Relaxed surfaces of BiZnFO2 (P4mm)

Miller indices refer to the conventional cell with roughly a = 3.8 Å, c = 4.9 Å. A slab's termination, or an adsorbate's site, needn't be the most stable one. Unless it was free, the lattice is the bulk crystal's, which may come from another functional.

A (101) slab (5 Bi, 5 F, 10 O and 5 Zn atoms), relaxed in r2SCAN+rVV10 with the first 8 atoms held:
25
Lattice="3.8142 0 0 0 6.1762 0 0 0 28.0871" pbc="T T F"
O 0 5.536 11.857
F 1.907 1.108 13.23
O 1.907 4.358 13.357
Bi 0 5.27 14.073
Zn 1.907 2.634 14.429
O 0 3.18 14.857
F 1.907 4.928 16.23
O 1.907 2.002 16.357
O 1.907 2.673 7.199
F 1.907 5.441 7.63
Bi 0 3.579 7.898
Zn 1.907 1.024 8.345
O 0 1.651 8.866
F 1.907 3.484 10.185
O 1.907 0.566 10.378
Bi 0 1.473 11.046
Zn 1.907 5.004 11.381
Bi 0 2.932 17.038
Zn 1.907 0.291 17.387
O 0 0.816 17.856
O 1.907 5.822 19.32
F 1.907 2.468 19.383
Bi 0 0.478 20.025
Zn 1.907 4.124 20.366
O 0 4.568 20.728

A (100) slab (8 Bi, 8 F, 16 O and 8 Zn atoms), relaxed in r2SCAN+rVV10 with the first 16 atoms held:
40
Lattice="3.8142 0 0 0 9.7154 0 0 0 29.7168" pbc="T T F"
F 1.907 1.043 12.951
Zn 1.907 2.984 12.951
O 0 3.678 12.951
F 1.907 5.9 12.951
Zn 1.907 7.842 12.951
O 0 8.536 12.951
O 1.907 3.678 14.858
Bi 0 4.837 14.858
O 1.907 8.536 14.858
Bi 0 9.695 14.858
F 1.907 1.043 16.765
Zn 1.907 2.984 16.765
O 0 3.678 16.765
F 1.907 5.9 16.765
Zn 1.907 7.842 16.765
O 0 8.536 16.765
O 1.907 8.428 7.204
Bi 0 9.558 7.324
F 1.907 1.146 8.51
Zn 1.907 3.072 9.063
O 0 3.486 9.083
Zn 1.907 7.796 9.163
O 0 8.633 9.174
F 1.907 5.924 9.468
Bi 0 4.724 10.898
O 1.907 3.54 11.017
O 1.907 8.645 11.038
Bi 0 0.06 11.16
Bi 0 4.918 18.556
O 1.907 3.788 18.679
O 1.907 8.397 18.7
Bi 0 9.581 18.818
F 1.907 1.066 20.249
O 0 3.775 20.543
Zn 1.907 2.938 20.554
O 0 8.344 20.634
Zn 1.907 7.929 20.653
F 1.907 6.004 21.206
Bi 0 4.701 22.393
O 1.907 3.57 22.512

A (103) slab (14 Bi, 14 F, 28 O and 14 Zn atoms), relaxed in r2SCAN+rVV10 with the first 26 atoms held:
70
Lattice="7.6284 0 0 0 12.431 0 0 0 24.8934" pbc="T T F"
Zn 1.907 8.331 10.507
Zn 5.721 8.331 10.507
O 0 8.602 11.146
O 3.814 8.602 11.146
Bi 0 10.81 11.468
Bi 3.814 10.81 11.468
F 1.907 0.55 11.701
F 5.721 0.55 11.701
O 1.907 6.846 11.891
O 5.721 6.846 11.891
Zn 1.907 4.82 11.998
Zn 5.721 4.82 11.998
O 0 5.091 12.637
O 3.814 5.091 12.637
Bi 0 7.299 12.958
Bi 3.814 7.299 12.958
F 1.907 9.47 13.192
F 5.721 9.47 13.192
O 1.907 3.335 13.382
O 5.721 3.335 13.382
Zn 1.907 1.309 13.488
Zn 5.721 1.309 13.488
O 0 1.58 14.127
O 3.814 1.58 14.127
Bi 0 3.788 14.449
Bi 3.814 3.788 14.449
F 1.907 11.484 7.098
O 1.907 4.995 7.306
O 5.721 5.006 7.306
Zn 1.907 3.086 7.771
Zn 5.721 3.11 7.795
O 0.001 3.286 8.287
O 3.813 3.286 8.287
Bi 0.003 5.488 8.395
Bi 3.811 5.488 8.395
F 1.907 7.24 8.908
F 5.721 7.266 8.893
Zn 1.907 11.782 8.882
O 1.907 1.531 8.999
O 5.721 1.513 8.959
Zn 5.721 11.958 9.189
O 3.816 12.174 9.671
O 7.626 12.174 9.671
Bi 0.034 1.887 10.084
Bi 3.781 1.887 10.084
F 1.907 4.226 10.136
F 5.721 4.247 10.125
O 1.907 10.392 10.395
O 5.721 10.372 10.363
F 5.721 5.839 14.72
F 1.907 5.925 14.745
O 5.721 12.267 14.842
O 1.907 12.28 14.906
Zn 1.907 10.289 14.973
Zn 5.721 10.306 14.962
O 0.017 10.513 15.624
O 3.797 10.513 15.624
Bi 3.855 0.409 15.947
Bi 7.588 0.409 15.947
F 5.721 2.23 16.1
F 1.907 2.342 16.064
O 5.721 8.74 16.231
Zn 5.721 6.755 16.421
Zn 1.907 6.859 16.456
O 1.907 8.871 16.481
O 3.825 7.031 16.937
O 7.617 7.031 16.937
Bi 3.91 9.197 17.349
Bi 7.532 9.197 17.349
F 5.721 11.13 17.581

A (102) slab (6 Bi, 6 F, 12 O and 6 Zn atoms), relaxed in r2SCAN+rVV10 with the first 10 atoms held:
30
Lattice="3.8142 0 0 0 9.0437 0 0 0 25.728" pbc="T T F"
O 1.907 4.585 11.327
Zn 1.907 2.603 11.767
F 1.907 7.387 12.178
Bi 0 5.207 12.305
O 0 2.976 12.352
O 1.907 1.367 13.376
Zn 1.907 8.43 13.815
F 1.907 4.17 14.227
Bi 0 1.99 14.354
O 0 8.803 14.401
O 1.907 1.985 7.129
Zn 1.907 0.193 7.94
Bi 0 2.628 8.14
F 1.907 4.537 8.223
O 0 0.457 8.382
O 1.907 7.838 9.33
Zn 1.907 5.776 9.677
F 1.907 1.763 9.987
O 0 6.205 10.272
Bi 0 8.354 10.395
O 1.907 7.171 15.353
Zn 1.907 5.244 15.852
F 1.907 0.959 16.296
O 0 5.522 16.402
Bi 0 7.751 16.461
O 1.907 4.023 17.481
Zn 1.907 2.07 17.887
F 1.907 6.859 18.049
O 0 2.389 18.365
Bi 0 4.588 18.39

A (001) slab (9 Bi, 9 F, 18 O and 9 Zn atoms), relaxed in r2SCAN+rVV10 with the first 18 atoms held:
45
Lattice="5.3941 0 0 2.697 8.0911 0 0 0 29.0331" pbc="T T F"
F 2.697 0 12.088
F 5.394 2.697 12.088
F 2.697 5.394 12.088
Zn 2.697 0 14.029
Zn 5.394 2.697 14.029
Zn 2.697 5.394 14.029
O 1.349 1.349 14.723
O 4.046 1.349 14.723
O 1.349 4.046 14.723
O 4.046 4.046 14.723
O 4.046 6.743 14.723
O 6.743 6.743 14.723
Bi 0 0 15.882
Bi 2.697 2.697 15.882
Bi 5.394 5.394 15.882
F 2.697 0 16.945
F 5.394 2.697 16.945
F 2.697 5.394 16.945
F 2.697 0 7.206
Zn 2.697 0 9.003
Zn 5.394 2.682 9.359
Zn 2.697 5.409 9.359
O 1.35 1.342 9.902
O 4.044 1.342 9.902
O 1.349 4.046 9.87
O 4.046 4.046 9.87
O 4.047 6.749 9.902
O 6.741 6.749 9.902
Bi 0 0 11.061
Bi 2.697 2.646 11.054
Bi 5.394 5.445 11.054
Zn 2.697 0 18.908
Zn 5.394 2.639 18.895
Zn 2.697 5.452 18.895
O 1.349 4.046 19.479
O 4.046 4.046 19.479
O 1.35 1.329 19.619
O 4.044 1.329 19.619
O 4.047 6.762 19.619
O 6.741 6.762 19.619
Bi 0 0 20.71
Bi 2.697 2.865 20.769
Bi 5.394 5.226 20.769
F 5.394 3.009 21.654
F 2.697 5.083 21.654
